Relaxed structures from a DFT study of CH3CH2CH3 adsorbed on Si-terminated HfSi(210) (axes b < c < a)

They can include metastable forms and reference structures, such as a clean host or a free molecule. Learned potentials proposed many of the starting structures, and made any amorphous part.

A slab (C3H8Hf24Si24), relaxed in rev-vdW-DF2 with the first 20 atoms held:
59
Lattice="11.48 0 0 -4.7718 9.3161 0 0 0 22.5" pbc="T T F"
Si 0.788 1.233 6
Si 4.815 4.577 6
Si -1.598 5.891 6
Si 2.429 9.235 6
Hf 9.566 1.217 6.156
Hf 3.223 2.393 6.156
Hf 7.18 5.875 6.156
Hf 0.837 7.051 6.156
Hf 6.514 2.595 6.669
Hf 0.172 3.771 6.669
Hf 4.129 7.253 6.669
Hf -2.214 8.428 6.669
Si 4.923 0.411 6.825
Si 8.95 3.754 6.825
Si 2.537 5.069 6.825
Si 6.564 8.412 6.825
Si 2.329 3.303 8.543
Si 7.395 4.618 8.543
Si -0.057 7.961 8.543
Si 5.009 9.276 8.543
Hf 0.738 1.11 8.763
Hf 4.686 4.617 8.751
Hf -1.648 5.768 8.76
Hf 2.3 9.271 8.76
Hf 4.028 1.341 9.241
Hf 1.645 5.998 9.237
Hf 6.789 7.142 9.247
Hf 9.177 2.486 9.253
Si 0.077 3.759 9.349
Si -2.309 8.418 9.35
Si 6.451 2.53 9.356
Si 4.065 7.185 9.379
Hf 2.233 3.336 11.178
Hf 7.37 4.533 11.185
Hf -0.149 7.996 11.18
Hf 4.979 9.192 11.191
Si 4.943 3.324 11.327
Si -0.152 2.076 11.362
Si -2.534 6.738 11.351
Si 2.562 7.98 11.359
Hf 1.593 0.092 11.626
Hf 6.74 1.246 11.623
Hf -0.802 4.744 11.623
Hf 4.358 5.898 11.702
Si 1.581 5.852 12.036
Si 6.663 7.219 12.042
Si 3.993 1.197 12.062
Si 9.033 2.547 12.07
H 4.869 4.917 13.792
H 3.878 6.426 14.092
H 2.567 4.351 14.616
C 4.388 5.558 14.577
H 6.227 6.681 14.943
C 3.348 4.709 15.302
C 5.491 6.079 15.494
H 3.826 3.833 15.764
H 6.022 5.239 15.97
H 2.861 5.292 16.099
H 5.063 6.704 16.292

A slab (C3H8Hf24Si24), relaxed in rev-vdW-DF2 with the first 20 atoms held:
59
Lattice="11.48 0 0 -4.7718 9.3161 0 0 0 22.5" pbc="T T F"
Si 0.788 1.233 6
Si 4.815 4.577 6
Si -1.598 5.891 6
Si 2.429 9.235 6
Hf 9.566 1.217 6.156
Hf 3.223 2.393 6.156
Hf 7.18 5.875 6.156
Hf 0.837 7.051 6.156
Hf 6.514 2.595 6.669
Hf 0.172 3.771 6.669
Hf 4.129 7.253 6.669
Hf -2.214 8.428 6.669
Si 4.923 0.411 6.825
Si 8.95 3.754 6.825
Si 2.537 5.069 6.825
Si 6.564 8.412 6.825
Si 2.329 3.303 8.543
Si 7.395 4.618 8.543
Si -0.057 7.961 8.543
Si 5.009 9.276 8.543
Hf 0.738 1.109 8.76
Hf 4.686 4.613 8.761
Hf -1.649 5.768 8.762
Hf 2.3 9.275 8.751
Hf 4.032 1.34 9.238
Hf 9.174 2.484 9.246
Hf 1.642 6 9.241
Si 0.077 3.76 9.349
Hf 6.791 7.144 9.253
Si -2.309 8.417 9.349
Si 6.45 2.528 9.381
Si 4.065 7.189 9.357
Hf 2.237 3.339 11.18
Hf 7.364 4.535 11.189
Hf -0.154 7.992 11.176
Hf 4.981 9.192 11.186
Si -0.147 2.08 11.349
Si 2.557 7.983 11.329
Si 4.948 3.322 11.366
Si -2.539 6.734 11.361
Hf 1.583 0.086 11.623
Hf -0.793 4.751 11.625
Hf 4.353 5.904 11.624
Hf 6.74 1.239 11.705
Si 3.966 1.193 12.036
Si 9.052 2.562 12.037
Si 1.606 5.856 12.062
Si 6.646 7.206 12.07
H 6.539 0.148 13.809
H 6.934 1.927 14.02
H 8.91 0.489 14.577
C 6.774 0.954 14.551
H 4.662 1.368 14.929
C 8.064 0.577 15.274
C 5.575 1.104 15.482
H 3.172 8.929 15.791
H 5.388 0.164 16.023
H 8.322 1.337 16.027
H 5.765 1.891 16.227

A slab (C3H8Hf24Si24), relaxed in rev-vdW-DF2 with the first 20 atoms held:
59
Lattice="11.48 0 0 -4.7718 9.3161 0 0 0 22.5" pbc="T T F"
Si 0.788 1.233 6
Si 4.815 4.577 6
Si -1.598 5.891 6
Si 2.429 9.235 6
Hf 9.566 1.217 6.156
Hf 3.223 2.393 6.156
Hf 7.18 5.875 6.156
Hf 0.837 7.051 6.156
Hf 6.514 2.595 6.669
Hf 0.172 3.771 6.669
Hf 4.129 7.253 6.669
Hf -2.214 8.428 6.669
Si 4.923 0.411 6.825
Si 8.95 3.754 6.825
Si 2.537 5.069 6.825
Si 6.564 8.412 6.825
Si 2.329 3.303 8.543
Si 7.395 4.618 8.543
Si -0.057 7.961 8.543
Si 5.009 9.276 8.543
Hf 0.738 1.109 8.76
Hf 4.686 4.613 8.761
Hf -1.649 5.768 8.762
Hf 2.3 9.275 8.751
Hf 4.032 1.34 9.239
Hf 9.174 2.484 9.246
Hf 1.642 6 9.241
Si 0.077 3.76 9.349
Hf 6.791 7.144 9.254
Si -2.309 8.417 9.349
Si 6.45 2.527 9.381
Si 4.065 7.189 9.357
Hf 2.238 3.339 11.18
Hf 7.364 4.535 11.189
Hf -0.154 7.992 11.176
Hf 4.981 9.192 11.186
Si -0.147 2.08 11.349
Si 2.557 7.983 11.327
Si 4.949 3.322 11.367
Si -2.539 6.734 11.361
Hf 1.584 0.086 11.623
Hf -0.793 4.751 11.625
Hf 4.353 5.904 11.624
Hf 6.741 1.238 11.705
Si 3.967 1.193 12.037
Si 9.053 2.562 12.037
Si 1.606 5.856 12.062
Si 6.646 7.206 12.07
H 6.554 0.136 13.798
H 6.941 1.913 14.032
H 8.926 0.48 14.562
C 6.789 0.933 14.551
H 4.675 1.329 14.941
C 8.083 0.551 15.263
C 5.591 1.062 15.488
H 3.197 8.894 15.764
H 5.411 0.112 16.014
H 8.339 1.3 16.029
H 5.779 1.838 16.245

A slab (C3H8Hf24Si24), relaxed in rev-vdW-DF2 with the first 20 atoms held:
59
Lattice="11.48 0 0 -4.7718 9.3161 0 0 0 22.5" pbc="T T F"
Si 0.788 1.233 6
Si 4.815 4.577 6
Si -1.598 5.891 6
Si 2.429 9.235 6
Hf 9.566 1.217 6.156
Hf 3.223 2.393 6.156
Hf 7.18 5.875 6.156
Hf 0.837 7.051 6.156
Hf 6.514 2.595 6.669
Hf 0.172 3.771 6.669
Hf 4.129 7.253 6.669
Hf -2.214 8.428 6.669
Si 4.923 0.411 6.825
Si 8.95 3.754 6.825
Si 2.537 5.069 6.825
Si 6.564 8.412 6.825
Si 2.329 3.303 8.543
Si 7.395 4.618 8.543
Si -0.057 7.961 8.543
Si 5.009 9.276 8.543
Hf 0.738 1.109 8.76
Hf 4.686 4.613 8.761
Hf -1.649 5.768 8.762
Hf 2.3 9.275 8.751
Hf 4.032 1.34 9.239
Hf 9.174 2.484 9.247
Hf 1.642 5.999 9.241
Si 0.077 3.76 9.349
Hf 6.791 7.144 9.253
Si -2.309 8.417 9.349
Si 6.45 2.527 9.381
Si 4.066 7.189 9.357
Hf 2.238 3.339 11.18
Hf 7.364 4.535 11.189
Hf -0.154 7.992 11.176
Hf 4.981 9.191 11.186
Si -0.147 2.08 11.349
Si 2.557 7.982 11.326
Si 4.949 3.322 11.367
Si -2.539 6.734 11.361
Hf 1.583 0.086 11.623
Hf -0.793 4.75 11.625
Hf 4.353 5.903 11.624
Hf 6.741 1.238 11.705
Si 3.967 1.192 12.038
Si 9.052 2.561 12.038
Si 1.606 5.856 12.062
Si 6.646 7.205 12.07
H 6.543 0.126 13.792
H 6.955 1.896 14.039
H 8.921 0.428 14.55
C 6.791 0.914 14.55
H 4.685 1.339 14.95
C 8.082 0.508 15.255
C 5.598 1.051 15.491
H 3.184 8.849 15.75
H 5.404 0.098 16.008
H 8.352 1.248 16.024
H 5.8 1.816 16.256

A slab (C3H8Hf24Si24), relaxed in rev-vdW-DF2 with the first 20 atoms held:
59
Lattice="11.48 0 0 -4.7718 9.3161 0 0 0 22.5" pbc="T T F"
Si 0.788 1.233 6
Si 4.815 4.577 6
Si -1.598 5.891 6
Si 2.429 9.235 6
Hf 9.566 1.217 6.156
Hf 3.223 2.393 6.156
Hf 7.18 5.875 6.156
Hf 0.837 7.051 6.156
Hf 6.514 2.595 6.669
Hf 0.172 3.771 6.669
Hf 4.129 7.253 6.669
Hf -2.214 8.428 6.669
Si 4.923 0.411 6.825
Si 8.95 3.754 6.825
Si 2.537 5.069 6.825
Si 6.564 8.412 6.825
Si 2.329 3.303 8.543
Si 7.395 4.618 8.543
Si -0.057 7.961 8.543
Si 5.009 9.276 8.543
Hf 0.737 1.11 8.762
Hf 4.686 4.617 8.751
Hf -1.648 5.767 8.76
Hf 2.3 9.271 8.761
Hf 4.028 1.342 9.241
Hf 1.646 5.998 9.239
Hf 6.788 7.142 9.246
Hf 9.177 2.486 9.253
Si 0.077 3.759 9.349
Si -2.309 8.418 9.349
Si 6.451 2.531 9.357
Si 4.065 7.185 9.381
Hf 2.232 3.334 11.176
Hf 7.368 4.534 11.186
Hf -0.148 7.997 11.18
Hf 4.979 9.194 11.189
Si 4.943 3.325 11.328
Si -2.532 6.738 11.349
Si -0.153 2.077 11.361
Si 2.563 7.98 11.367
Hf 1.593 0.093 11.625
Hf 6.739 1.246 11.624
Hf -0.802 4.744 11.623
Hf 4.356 5.897 11.705
Si 1.582 5.851 12.038
Si 6.667 7.22 12.037
Si 3.992 1.198 12.062
Si 9.032 2.548 12.07
H 4.177 4.799 13.808
H 4.552 6.581 14.026
H 6.547 5.163 14.567
C 4.407 5.605 14.554
H 2.292 5.991 14.943
C 5.704 5.239 15.268
C 3.21 5.735 15.491
H 5.596 4.272 15.783
H 3.037 4.79 16.027
H 5.958 5.999 16.023
H 3.394 6.52 16.24
